Relaxed structures: I-42d CuAlSe2(110) on P-4m2 AlGaAs2(100) [zincblende (110)]

1 cell of CuAlSe2(110) on 2 of AlGaAs2(100), with [1-11] along [011]; the film is strained by +3.0% and +1.4% in the plane and −1.8% along its normal. The learned potential PET-MAD placed the film on the substrate, for up to three pairs of terminations. DFT then relaxed up to 6 Å on each side of the interface, with the rest of the substrate held and the rest of the film rigid, and the same atoms of each slab alone.

The interface (24 Al, 24 As, 12 Cu, 12 Ga and 24 Se atoms), relaxed in r2SCAN+rVV10:
96
Lattice="3.9959 5.6719 0 -3.9959 5.6719 0 0 0 60.48" pbc="T T F"
As -2.001 4.082 7.354
As 1.995 4.082 7.354
Ga -0.003 5.254 8.046
Ga -0.003 10.925 8.046
Al -1.998 2.846 9.485
Al 1.998 2.846 9.485
As -0.002 1.431 9.603
As -0.002 7.103 9.603
As -1.995 4.216 11.558
As 2.001 4.216 11.558
Ga 0.004 5.653 11.601
Ga 0.004 11.325 11.601
As 0 1.421 13.579
Al -1.998 2.836 13.579
Al 1.998 2.836 13.579
As 0 7.093 13.579
Ga 0 0 15.577
As -1.998 4.251 15.577
As 1.998 4.251 15.577
Ga 0 5.672 15.577
As 0 1.421 17.575
Al -1.998 2.836 17.575
Al 1.998 2.836 17.575
As 0 7.093 17.575
Ga 0 0 19.573
As -1.998 4.251 19.573
As 1.998 4.251 19.573
Ga 0 5.672 19.573
As 0 1.421 21.571
Al -1.998 2.836 21.571
Al 1.998 2.836 21.571
As 0 7.093 21.571
Ga 0 0 23.569
As -1.998 4.251 23.569
As 1.998 4.251 23.569
Ga 0 5.672 23.569
As -0.003 1.42 25.556
Al -1.998 2.837 25.571
Al 1.991 2.837 25.566
As -0.004 7.092 25.567
Ga 0 5.65 27.546
Ga -0.009 0.04 27.577
As -2.019 4.257 27.576
As 2.01 4.253 27.564
Al 1.928 2.792 29.524
Al 2.05 8.414 29.494
As 0.006 1.339 29.619
As -0.021 7.077 29.563
Al 0.071 5.581 31.481
Cu 3.923 5.591 31.476
Se 1.987 4.139 31.554
Se -2.003 4.187 31.551
Se -0.013 1.295 33.485
Se -0.002 6.971 33.461
Al 1.993 8.334 33.48
Cu -2.01 8.351 33.469
Se -2.017 4.138 35.385
Se 2.004 4.137 35.408
Cu -0.003 5.515 35.401
Al -0.012 11.201 35.41
Se 0.008 1.306 37.334
Se -0.021 6.974 37.34
Al -2.004 8.371 37.337
Cu 1.99 8.356 37.342
Se -1.99 4.143 39.279
Se 1.978 4.137 39.273
Al -0.004 5.536 39.275
Cu -0.009 11.19 39.272
Se -0.021 1.302 41.212
Se 0.008 6.978 41.207
Cu -2.006 8.356 41.214
Al 1.992 8.371 41.21
Se -2.018 4.137 43.145
Cu -0.009 5.518 43.145
Al -0.004 11.208 43.148
Se 2.006 4.143 43.152
Se 0.008 1.306 45.08
Se -0.021 6.974 45.085
Al -2.004 8.371 45.083
Cu 1.99 8.356 45.087
Se -1.99 4.143 47.024
Se 1.978 4.137 47.018
Al -0.004 5.536 47.021
Cu -0.009 11.19 47.018
Se -0.015 1.303 48.932
Se 0.018 7.028 48.925
Al 2.027 8.398 48.968
Cu -2.02 8.383 49.08
Se -1.994 4.218 50.852
Se 1.895 4.266 50.925
Al -0.047 11.193 50.884
Cu -0.149 5.902 51.064
Al -1.85 7.888 52.1
Cu 1.928 7.951 52.205
Se 0.061 1.273 52.776
Se 0.005 7.016 53.145

The strained slab of I-42d CuAlSe2(110) alone (12 Al, 12 Cu and 24 Se atoms), relaxed in r2SCAN+rVV10:
48
Lattice="3.9959 5.6719 0 -3.9959 5.6719 0 0 0 35.84" pbc="T T F"
Se 1.991 4.175 6.953
Se -1.951 4.111 7.328
Cu -0.083 10.79 7.895
Al 0.14 5.052 8.001
Cu 1.84 3.077 9.043
Se -0.003 1.385 9.25
Se -0.113 7.104 9.172
Al 1.942 8.357 9.22
Cu -0.03 5.55 11.02
Al 0.021 11.242 11.133
Se -2.021 4.145 11.165
Se 2.006 4.2 11.178
Se 0.004 1.309 13.076
Se -0.025 6.977 13.082
Al -2.008 8.374 13.079
Cu 1.986 8.36 13.084
Se -1.994 4.146 15.021
Se 1.974 4.141 15.015
Al -0.008 5.539 15.017
Cu -0.013 11.194 15.014
Se 0.004 6.981 16.949
Se -0.024 1.306 16.955
Cu -2.01 8.36 16.956
Al 1.988 8.374 16.952
Se -2.022 4.141 18.887
Se 2.002 4.146 18.894
Cu -0.013 5.522 18.887
Al -0.008 11.211 18.89
Se 0.004 1.309 20.822
Se -0.025 6.977 20.827
Al -2.008 8.374 20.825
Cu 1.986 8.36 20.829
Se -1.994 4.146 22.766
Se 1.974 4.141 22.76
Al -0.008 5.539 22.763
Cu -0.013 11.194 22.76
Se -0.019 1.306 24.674
Se 0.014 7.032 24.667
Al 2.023 8.402 24.71
Cu -2.024 8.387 24.822
Se -1.998 4.221 26.593
Al -0.051 11.197 26.626
Se 1.891 4.27 26.667
Cu -0.153 5.905 26.806
Al -1.853 7.892 27.842
Cu 1.924 7.954 27.947
Se 0.057 1.277 28.518
Se 0.001 7.02 28.887

The interface (24 Al, 24 As, 12 Cu, 12 Ga and 24 Se atoms), relaxed in r2SCAN+rVV10:
96
Lattice="3.9959 5.6719 0 -3.9959 5.6719 0 0 0 60.48" pbc="T T F"
As -0.009 1.241 7.347
As -0.009 6.913 7.347
Al -2.006 8.099 8.004
Al 1.989 8.099 8.004
Ga 0 0.022 9.494
Ga 0 5.694 9.494
As -1.999 4.26 9.586
As 1.997 4.26 9.586
As -0.003 1.404 11.56
As -0.003 7.076 11.56
Al -2 8.499 11.586
Al 1.996 8.499 11.586
Ga 0 0 13.571
As -1.998 4.251 13.571
As 1.998 4.251 13.571
Ga 0 5.672 13.571
As 0 1.421 15.569
Al -1.998 2.836 15.569
Al 1.998 2.836 15.569
As 0 7.093 15.569
Ga 0 0 17.567
As -1.998 4.251 17.567
As 1.998 4.251 17.567
Ga 0 5.672 17.567
As 0 1.421 19.565
Al -1.998 2.836 19.565
Al 1.998 2.836 19.565
As 0 7.093 19.565
Ga 0 0 21.563
As -1.998 4.251 21.563
As 1.998 4.251 21.563
Ga 0 5.672 21.563
As 0 1.421 23.561
Al -1.998 2.836 23.561
Al 1.998 2.836 23.561
As 0 7.093 23.561
As -1.996 4.248 25.555
As 1.996 4.252 25.561
Ga -3.992 5.669 25.558
Ga -0.005 5.672 25.555
As 0.009 7.099 27.547
As -0.011 1.425 27.561
Al -2.002 2.864 27.578
Al -1.996 8.498 27.553
Ga -0.078 5.62 29.492
Ga 0.066 11.223 29.454
As -1.983 4.147 29.634
As 1.977 4.241 29.568
Se 0.004 1.36 31.547
Se 0.001 6.989 31.546
Al -1.924 8.417 31.5
Cu 1.944 8.419 31.505
Se -2.002 4.152 33.491
Se 2.003 4.152 33.465
Cu -0.004 5.541 33.462
Al 0.002 11.191 33.477
Se -0.011 1.318 35.386
Se 0.014 6.99 35.409
Cu -1.993 8.367 35.404
Al 1.995 8.382 35.413
Se -1.982 4.158 37.336
Se 1.985 4.155 37.342
Al 0.002 5.552 37.339
Cu -0.001 11.209 37.344
Se 0.016 1.323 39.281
Se -0.013 6.99 39.275
Al -1.994 8.389 39.277
Cu 1.996 8.371 39.274
Se -2.011 4.155 41.215
Se 2.013 4.159 41.209
Cu -0.001 5.537 41.217
Al 0.002 11.224 41.212
Se -0.013 1.318 43.148
Cu -2 8.371 43.147
Al 2.002 8.389 43.15
Se 0.016 6.995 43.154
Se -1.982 4.158 45.082
Se 1.985 4.155 45.087
Al 0.002 5.552 45.085
Cu -0.001 11.209 45.089
Se 0.016 1.323 47.027
Se -0.013 6.99 47.02
Al -1.994 8.389 47.023
Cu 1.996 8.371 47.02
Se -2.005 4.156 48.935
Se 2.023 4.209 48.927
Al 0.036 11.251 48.97
Cu -0.015 5.564 49.082
Se 0.011 1.399 50.854
Se -0.096 7.119 50.927
Al 1.958 8.374 50.886
Cu 1.856 3.083 51.066
Al 0.156 5.069 52.102
Cu -0.062 10.804 52.207
Se -1.929 4.126 52.778
Se 2.01 4.197 53.147
